Relaxed structures from a DFT study of Nb on Au's site at the 1/2⟨110⟩ 60° dislocation in Au (Fm-3m)

They can include metastable forms and reference structures, such as a clean host or a free molecule. Learned potentials proposed many of the starting structures, and made any amorphous part.

The defect in the dipole's cell (Au629Nb), relaxed in PBEsol with the first 426 atoms held:
630
Lattice="43.9403 0 -0.7218 1.2405 28.2963 0.7132 0 0 8.6613" pbc="T T T"
Au 25.762 1.048 -0.359
Au 20.598 1.246 -0.286
Au 27.482 3.318 -0.309
Au 32.586 3.256 -0.284
Au 22.343 3.484 -0.265
Au 37.706 3.279 -0.156
Au 29.203 5.614 -0.243
Au 34.266 5.583 -0.192
Au 24.117 5.735 -0.234
Au 30.933 7.942 -0.177
Au 25.957 8.037 -0.189
Au 40.888 8.031 -0.162
Au 39.33 5.637 -0.109
Au 35.922 7.942 -0.146
Au 27.719 10.375 -0.126
Au 42.842 3.41 -0.025
Au 24.541 12.894 -0.036
Au 26.217 15.231 0.034
Au 21.354 15.452 0.074
Au 23.052 17.79 0.144
Au 24.841 20.127 0.2
Au 19.93 20.302 0.224
Au 3.418 10.666 0.269
Au 21.758 22.606 0.272
Au 23.527 24.86 0.304
Au 25.272 27.098 0.326
Au 1.867 8.208 0.388
Au 20.11 27.293 0.397
Au 0.494 5.775 0.713
Au 2.457 1.239 0.805
Au 4.097 3.591 0.917
Au 28.332 0.979 1.065
Au 23.183 1.144 1.118
Au 7.662 1.351 1.085
Au 30.035 3.273 1.136
Au 18.012 1.334 1.193
Au 12.848 1.4 1.218
Au 35.143 3.259 1.212
Au 24.919 3.391 1.15
Au 19.751 3.582 1.217
Au 31.735 5.588 1.218
Au 26.666 5.664 1.198
Au 21.545 5.822 1.233
Au 5.761 5.899 1.224
Au 43.357 8.107 1.224
Au 9.334 3.659 1.262
Au 14.542 3.7 1.284
Au 36.798 5.597 1.295
Au 16.305 5.97 1.303
Au 33.429 7.931 1.283
Au 28.44 7.978 1.257
Au 38.409 7.977 1.301
Au 23.492 8.119 1.263
Au 18.646 8.322 1.307
Au 30.175 10.324 1.317
Au 25.274 10.454 1.323
Au 43.805 1.14 1.448
Au 40.27 3.332 1.357
Au 41.872 5.698 1.374
Au 11.007 5.981 1.366
Au 9.122 8.33 1.445
Au 13.89 8.419 1.369
Au 20.42 10.669 1.357
Au 15.572 10.831 1.417
Au 26.977 12.796 1.392
Au 22.11 13.006 1.426
Au 10.721 10.801 1.496
Au 12.356 13.234 1.533
Au 17.24 13.196 1.471
Au 23.786 15.341 1.499
Au 18.917 15.545 1.533
Au 2.067 27.171 1.468
Au 5.866 10.718 1.619
Au 7.485 13.149 1.627
Au 9.132 15.587 1.625
Au 14.023 15.634 1.564
Au 20.619 17.889 1.6
Au 10.79 18.008 1.618
Au 15.715 18.008 1.606
Au 7.477 20.34 1.625
Au 12.456 20.394 1.639
Au 9.081 22.722 1.625
Au 5.604 24.982 1.56
Au 7.237 27.334 1.633
Au 4.296 8.295 1.67
Au 4.246 15.476 1.737
Au 5.88 17.917 1.686
Au 22.399 20.224 1.661
Au 17.445 20.357 1.665
Au 24.326 22.521 1.693
Au 14.144 22.739 1.703
Au 19.211 22.674 1.725
Au 26.117 24.762 1.71
Au 10.732 25.063 1.705
Au 0.971 10.565 1.813
Au 2.598 13.026 1.765
Au 20.953 24.951 1.775
Au 15.841 25.058 1.786
Au 22.688 27.201 1.808
Au 12.407 27.382 1.825
Au 17.54 27.356 1.858
Au 1.488 3.501 2.22
Au 3.093 5.848 2.314
Au 5.052 1.319 2.366
Au 25.762 1.048 2.528
Au 20.598 1.246 2.601
Au 10.262 1.38 2.627
Au 27.482 3.318 2.578
Au 32.586 3.256 2.603
Au 22.343 3.484 2.622
Au 6.723 3.623 2.591
Au 29.203 5.614 2.644
Au 15.429 1.388 2.66
Au 37.706 3.279 2.731
Au 11.938 3.695 2.737
Au 17.148 3.66 2.698
Au 34.266 5.583 2.695
Au 24.117 5.735 2.653
Au 18.942 5.908 2.709
Au 30.933 7.942 2.711
Au 35.922 7.942 2.741
Au 25.957 8.037 2.698
Au 40.888 8.031 2.725
Au 21.054 8.219 2.725
Au 39.33 5.637 2.779
Au 8.383 5.939 2.796
Au 13.651 5.997 2.784
Au 11.514 8.386 2.846
Au 16.263 8.397 2.781
Au 27.719 10.375 2.761
Au 22.843 10.556 2.78
Au 17.998 10.77 2.828
Au 42.842 3.41 2.863
Au 13.146 10.839 2.897
Au 24.541 12.894 2.851
Au 19.678 13.114 2.891
Au 14.798 13.238 2.943
Au 26.217 15.231 2.922
Au 6.713 8.3 2.967
Au 8.297 10.752 2.992
Au 9.92 13.196 3.019
Au 21.354 15.452 2.961
Au 11.576 15.624 3.033
Au 16.472 15.608 2.99
Au 23.052 17.79 3.031
Au 18.173 17.963 3.049
Au 6.548 22.679 3.028
Au 4.653 27.264 2.984
Au 5.044 13.1 3.134
Au 6.69 15.538 3.118
Au 8.333 17.971 3.086
Au 13.252 18.023 3.052
Au 24.841 20.127 3.087
Au 4.998 20.283 3.091
Au 19.93 20.302 3.111
Au 9.963 20.378 3.069
Au 14.952 20.387 3.098
Au 11.613 22.74 3.112
Au 8.168 25.039 3.072
Au 3.418 10.666 3.156
Au 21.758 22.606 3.159
Au 16.676 22.719 3.165
Au 23.527 24.86 3.191
Au 18.393 25.019 3.232
Au 13.289 25.069 3.204
Au 25.272 27.098 3.213
Au 9.827 27.364 3.191
Au 1.867 8.208 3.275
Au 20.11 27.293 3.284
Au 14.975 27.384 3.3
Au 0.494 5.775 3.6
Au 2.457 1.239 3.692
Au 4.097 3.591 3.804
Au 28.332 0.979 3.952
Au 23.183 1.144 4.005
Au 7.662 1.351 3.972
Au 30.035 3.273 4.023
Au 24.919 3.391 4.037
Au 18.012 1.334 4.08
Au 12.848 1.4 4.105
Au 35.143 3.259 4.099
Au 19.751 3.582 4.104
Au 9.334 3.659 4.149
Au 31.735 5.588 4.105
Au 26.666 5.664 4.085
Au 21.545 5.822 4.12
Au 5.761 5.899 4.111
Au 28.44 7.978 4.144
Au 43.357 8.107 4.111
Au 40.27 3.332 4.244
Au 14.542 3.7 4.171
Au 36.798 5.597 4.182
Au 16.305 5.97 4.191
Au 33.429 7.931 4.17
Au 38.409 7.977 4.188
Au 23.492 8.119 4.15
Au 18.646 8.322 4.194
Au 30.175 10.324 4.204
Au 25.274 10.454 4.21
Au 20.42 10.669 4.245
Au 43.805 1.14 4.335
Au 41.872 5.698 4.261
Au 11.007 5.981 4.253
Au 9.122 8.33 4.332
Au 13.89 8.419 4.257
Au 15.572 10.831 4.304
Au 26.977 12.796 4.279
Au 22.11 13.006 4.313
Au 10.721 10.801 4.383
Au 12.356 13.234 4.42
Au 17.24 13.196 4.358
Au 23.786 15.341 4.386
Au 18.917 15.545 4.42
Au 5.604 24.982 4.447
Au 2.067 27.171 4.355
Au 5.866 10.718 4.506
Au 7.485 13.149 4.514
Au 9.132 15.587 4.512
Au 14.023 15.634 4.451
Au 20.619 17.889 4.487
Au 10.79 18.008 4.505
Au 15.715 18.008 4.493
Au 22.399 20.224 4.548
Au 7.477 20.34 4.512
Au 12.456 20.394 4.526
Au 9.081 22.722 4.512
Au 7.237 27.334 4.52
Au 4.296 8.295 4.557
Au 4.246 15.476 4.624
Au 5.88 17.917 4.573
Au 17.445 20.357 4.552
Au 24.326 22.521 4.58
Au 14.144 22.739 4.59
Au 19.211 22.674 4.612
Au 26.117 24.762 4.597
Au 10.732 25.063 4.592
Au 0.971 10.565 4.7
Au 2.598 13.026 4.652
Au 20.953 24.951 4.662
Au 15.841 25.058 4.673
Au 22.688 27.201 4.695
Au 12.407 27.382 4.712
Au 17.54 27.356 4.746
Au 1.488 3.501 5.107
Au 3.093 5.848 5.201
Au 5.052 1.319 5.253
Au 25.762 1.048 5.415
Au 20.598 1.246 5.488
Au 10.262 1.38 5.514
Au 15.429 1.388 5.547
Au 27.482 3.318 5.465
Au 32.586 3.256 5.49
Au 22.343 3.484 5.51
Au 6.723 3.623 5.478
Au 29.203 5.614 5.531
Au 24.117 5.735 5.54
Au 37.706 3.279 5.618
Au 11.938 3.695 5.624
Au 17.148 3.66 5.586
Au 34.266 5.583 5.582
Au 18.942 5.908 5.596
Au 30.933 7.942 5.598
Au 35.922 7.942 5.628
Au 25.957 8.037 5.586
Au 40.888 8.031 5.612
Au 21.054 8.219 5.612
Au 27.719 10.375 5.648
Au 39.33 5.637 5.666
Au 8.383 5.94 5.683
Au 13.651 5.997 5.671
Au 11.514 8.386 5.733
Au 16.263 8.397 5.668
Au 22.843 10.556 5.667
Au 17.998 10.77 5.715
Au 24.541 12.894 5.738
Au 42.842 3.41 5.75
Au 13.145 10.839 5.784
Au 19.678 13.114 5.778
Au 14.798 13.238 5.83
Au 26.217 15.231 5.809
Au 21.354 15.452 5.848
Au 6.713 8.3 5.855
Au 8.297 10.752 5.879
Au 9.92 13.196 5.906
Au 11.576 15.624 5.92
Au 16.472 15.608 5.877
Au 23.052 17.79 5.918
Au 13.252 18.023 5.939
Au 18.173 17.963 5.936
Au 6.548 22.679 5.916
Au 4.653 27.264 5.871
Au 3.418 10.666 6.043
Au 5.044 13.1 6.021
Au 6.69 15.538 6.005
Au 8.333 17.971 5.973
Au 24.841 20.127 5.974
Au 4.998 20.283 5.978
Au 19.93 20.302 5.998
Au 9.963 20.378 5.956
Au 14.952 20.387 5.985
Au 21.758 22.606 6.046
Au 11.613 22.74 5.999
Au 8.168 25.039 5.959
Au 16.676 22.719 6.052
Au 23.527 24.86 6.078
Au 18.393 25.019 6.119
Au 13.289 25.069 6.091
Au 25.272 27.098 6.1
Au 9.827 27.364 6.078
Au 1.867 8.208 6.162
Au 20.11 27.293 6.171
Au 14.975 27.384 6.187
Au 0.494 5.775 6.487
Au 2.457 1.239 6.579
Au 4.097 3.591 6.692
Au 28.332 0.979 6.839
Au 23.183 1.144 6.893
Au 7.662 1.351 6.859
Au 30.035 3.273 6.91
Au 24.919 3.391 6.925
Au 18.012 1.334 6.968
Au 12.848 1.4 6.992
Au 35.143 3.259 6.987
Au 19.751 3.582 6.991
Au 9.334 3.659 7.037
Au 31.735 5.588 6.992
Au 26.666 5.664 6.973
Au 21.545 5.822 7.007
Au 5.761 5.899 6.998
Au 28.44 7.978 7.031
Au 23.492 8.119 7.038
Au 43.357 8.107 6.999
Au 40.27 3.332 7.131
Au 14.542 3.7 7.058
Au 36.798 5.597 7.069
Au 41.872 5.698 7.149
Au 11.007 5.981 7.14
Au 16.305 5.97 7.078
Au 33.429 7.931 7.057
Au 38.409 7.977 7.075
Au 18.646 8.322 7.081
Au 13.89 8.419 7.144
Au 30.175 10.324 7.091
Au 25.274 10.454 7.098
Au 20.42 10.669 7.131
Au 43.805 1.14 7.223
Au 9.122 8.33 7.219
Au 15.572 10.831 7.191
Au 26.977 12.796 7.167
Au 22.11 13.006 7.2
Au 17.24 13.196 7.245
Au 2.067 27.171 7.242
Au 10.721 10.801 7.27
Au 12.356 13.234 7.307
Au 23.786 15.341 7.274
Au 18.917 15.545 7.307
Au 14.023 15.634 7.338
Au 5.604 24.982 7.334
Au 4.296 8.295 7.444
Au 5.866 10.718 7.393
Au 7.485 13.149 7.402
Au 9.132 15.587 7.399
Au 20.619 17.889 7.374
Au 10.79 18.008 7.392
Au 15.715 18.008 7.38
Au 22.399 20.224 7.435
Au 7.477 20.34 7.399
Au 12.456 20.394 7.413
Au 17.445 20.357 7.439
Au 9.081 22.722 7.399
Au 7.237 27.334 7.407
Au 2.598 13.026 7.539
Au 4.246 15.476 7.511
Au 5.88 17.917 7.461
Au 24.326 22.521 7.468
Au 14.144 22.739 7.477
Au 19.211 22.674 7.499
Au 26.117 24.762 7.485
Au 20.953 24.951 7.549
Au 10.732 25.063 7.479
Au 0.971 10.565 7.586
Au 15.841 25.058 7.56
Au 22.688 27.201 7.582
Au 12.407 27.382 7.599
Au 17.54 27.356 7.633
Au 1.488 3.502 7.994
Au 5.052 1.319 8.14
Au 3.093 5.848 8.088
Au 10.262 1.38 8.401
Au 15.429 1.388 8.434
Au 6.723 3.623 8.365
Au 11.938 3.695 8.511
Au 17.148 3.66 8.472
Au 18.942 5.908 8.483
Au 21.054 8.219 8.499
Au 8.383 5.939 8.569
Au 13.651 5.997 8.558
Au 11.514 8.386 8.62
Au 16.263 8.397 8.555
Au 22.843 10.556 8.554
Au 17.998 10.77 8.602
Au 6.713 8.3 8.741
Au 13.146 10.839 8.671
Au 19.678 13.114 8.665
Au 14.798 13.238 8.717
Au 8.297 10.752 8.766
Au 9.92 13.196 8.793
Au 11.576 15.624 8.807
Au 16.472 15.608 8.764
Au 13.252 18.023 8.826
Au 18.173 17.963 8.823
Au 9.963 20.378 8.843
Au 6.548 22.679 8.802
Au 8.168 25.039 8.846
Au 4.653 27.264 8.757
Au 5.044 13.1 8.908
Au 6.69 15.538 8.892
Au 8.333 17.971 8.86
Au 4.998 20.283 8.865
Au 14.952 20.387 8.872
Au 11.613 22.74 8.886
Au 16.676 22.719 8.939
Au 18.393 25.019 9.006
Au 13.289 25.069 8.977
Au 9.827 27.364 8.965
Au 14.975 27.384 9.074
Au 30.899 0.944 -0.38
Au 36.045 0.955 -0.273
Au 42.463 10.466 -0.263
Au 44.092 12.924 -0.321
Au 37.557 10.348 -0.156
Au 39.201 12.781 -0.184
Au 40.846 15.212 -0.198
Au 42.477 17.645 -0.219
Au 41.22 1.052 -0.066
Au 32.638 10.304 -0.127
Au 29.422 12.728 -0.065
Au 34.318 12.699 -0.105
Au 35.975 15.128 -0.09
Au 37.591 17.598 -0.069
Au 31.097 15.095 -0.017
Au 32.747 17.487 0.029
Au 39.172 20.023 -0.044
Au 27.895 17.571 0.096
Au 29.638 19.941 0.146
Au 34.396 19.935 0.059
Au 32.217 22.331 0.134
Au 37.481 22.344 0.081
Au 26.925 22.436 0.216
Au 33.933 24.624 0.169
Au 28.72 24.679 0.226
Au 39.146 24.687 0.341
Au 30.443 26.945 0.261
Au 35.611 26.935 0.293
Au 42.779 22.468 0.593
Au 40.819 27.002 0.55
Au 44.385 24.813 0.695
Au 33.467 0.942 1.092
Au 40.012 10.396 1.244
Au 41.646 12.837 1.198
Au 43.293 15.283 1.171
Au 38.633 0.982 1.282
Au 35.1 10.314 1.309
Au 36.761 12.734 1.306
Au 38.407 15.17 1.307
Au 40.024 17.601 1.314
Au 41.603 20.02 1.275
Au 31.87 12.694 1.361
Au 33.538 15.088 1.393
Au 35.166 17.509 1.443
Au 36.775 19.983 1.446
Au 28.653 15.141 1.454
Au 30.319 17.501 1.508
Au 4.003 22.617 1.546
Au 25.476 17.677 1.569
Au 32.005 19.907 1.558
Au 27.244 20.022 1.613
Au 34.833 22.346 1.558
Au 29.547 22.366 1.623
Au 31.324 24.63 1.635
Au 2.533 20.205 1.707
Au 40.12 22.416 1.716
Au 36.536 24.652 1.652
Au 33.022 26.928 1.7
Au 27.859 27.006 1.731
Au 0.983 17.744 1.846
Au 38.207 26.963 1.835
Au 41.772 24.728 1.995
Au 43.412 27.075 2.111
Au 30.897 0.947 2.508
Au 36.045 0.951 2.615
Au 42.462 10.467 2.624
Au 44.093 12.922 2.566
Au 44.041 20.1 2.553
Au 37.558 10.347 2.73
Au 39.204 12.77 2.705
Au 40.843 15.215 2.688
Au 42.47 17.647 2.665
Au 41.217 1.05 2.82
Au 32.638 10.304 2.76
Au 29.421 12.726 2.822
Au 34.317 12.699 2.783
Au 35.978 15.121 2.799
Au 37.596 17.572 2.83
Au 31.096 15.091 2.871
Au 32.74 17.484 2.918
Au 39.168 20.02 2.858
Au 1.437 22.54 2.923
Au 3.031 24.903 2.942
Au 27.899 17.572 2.985
Au 29.617 19.939 3.029
Au 34.39 19.927 2.957
Au 32.192 22.331 3.023
Au 37.485 22.375 2.99
Au 26.918 22.433 3.105
Au 33.928 24.634 3.062
Au 28.718 24.679 3.114
Au 30.444 26.945 3.15
Au 3.43 17.844 3.198
Au 39.144 24.687 3.224
Au 35.605 26.944 3.178
Au 1.8 15.386 3.255
Au 40.813 26.997 3.437
Au 42.779 22.465 3.48
Au 44.383 24.812 3.582
Au 33.466 0.941 3.984
Au 40.012 10.393 4.136
Au 41.646 12.839 4.084
Au 43.293 15.285 4.056
Au 41.596 20.019 4.145
Au 38.632 0.981 4.169
Au 35.1 10.313 4.196
Au 31.87 12.694 4.25
Au 36.761 12.732 4.193
Au 38.406 15.176 4.197
Au 40.022 17.6 4.205
Au 28.655 15.141 4.342
Au 33.538 15.09 4.283
Au 35.169 17.509 4.312
Au 30.32 17.503 4.398
Au 31.999 19.906 4.43
Au 36.762 20 4.395
Au 34.83 22.352 4.418
Au 4.005 22.617 4.431
Au 25.476 17.677 4.454
Au 27.246 20.022 4.511
Au 29.555 22.366 4.508
Au 31.328 24.629 4.525
Au 36.537 24.652 4.537
Au 2.538 20.204 4.602
Au 40.124 22.416 4.604
Au 33.024 26.923 4.587
Au 27.859 27.006 4.619
Au 0.98 17.745 4.731
Au 38.205 26.959 4.725
Au 41.776 24.727 4.881
Au 43.413 27.075 4.997
Au 30.899 0.942 5.393
Au 44.019 20.102 5.436
Au 36.045 0.953 5.501
Au 42.463 10.469 5.511
Au 44.092 12.924 5.453
Au 42.475 17.647 5.549
Au 32.638 10.303 5.647
Au 37.557 10.347 5.617
Au 39.201 12.781 5.588
Au 40.846 15.213 5.574
Au 41.222 1.052 5.707
Au 29.422 12.728 5.709
Au 34.316 12.699 5.67
Au 35.974 15.125 5.688
Au 37.586 17.602 5.735
Au 31.098 15.095 5.759
Au 32.75 17.49 5.806
Au 39.165 20.024 5.756
Au 1.445 22.538 5.81
Au 3.033 24.902 5.828
Au 27.895 17.571 5.873
Au 29.638 19.941 5.915
Au 34.384 19.947 5.853
Au 32.221 22.331 5.917
Au 37.492 22.35 5.893
Au 26.929 22.436 5.992
Au 33.935 24.619 5.963
Au 28.722 24.679 6.002
Au 30.443 26.944 6.036
Au 1.798 15.388 6.142
Au 3.427 17.844 6.085
Au 39.155 24.689 6.107
Au 35.608 26.935 6.063
Au 40.823 27.004 6.323
Au 42.79 22.472 6.364
Au 44.39 24.814 6.467
Au 33.469 0.939 6.869
Au 43.292 15.285 6.944
Au 40.01 10.401 7.02
Au 41.646 12.836 6.972
Au 41.595 20.021 7.039
Au 38.634 0.984 7.057
Au 35.101 10.314 7.082
Au 31.868 12.692 7.136
Au 36.761 12.732 7.08
Au 38.406 15.174 7.08
Au 40.042 17.59 7.086
Au 28.655 15.141 7.229
Au 33.541 15.094 7.169
Au 35.183 17.551 7.209
Nb 36.772 19.976 7.243
Au 30.319 17.502 7.283
Au 25.473 17.678 7.342
Au 32.005 19.908 7.328
Au 34.946 22.316 7.321
Au 4.007 22.615 7.321
Au 27.255 20.023 7.392
Au 29.561 22.365 7.397
Au 31.33 24.629 7.411
Au 36.553 24.666 7.426
Au 2.526 20.204 7.485
Au 40.162 22.434 7.503
Au 33.027 26.926 7.473
Au 27.858 27.006 7.506
Au 0.98 17.745 7.619
Au 38.216 26.966 7.611
Au 41.781 24.738 7.77
Au 43.417 27.076 7.886
Au 44.02 20.102 8.326
Au 1.44 22.539 8.698
Au 3.032 24.901 8.716
Au 1.798 15.387 9.029
Au 3.428 17.844 8.972
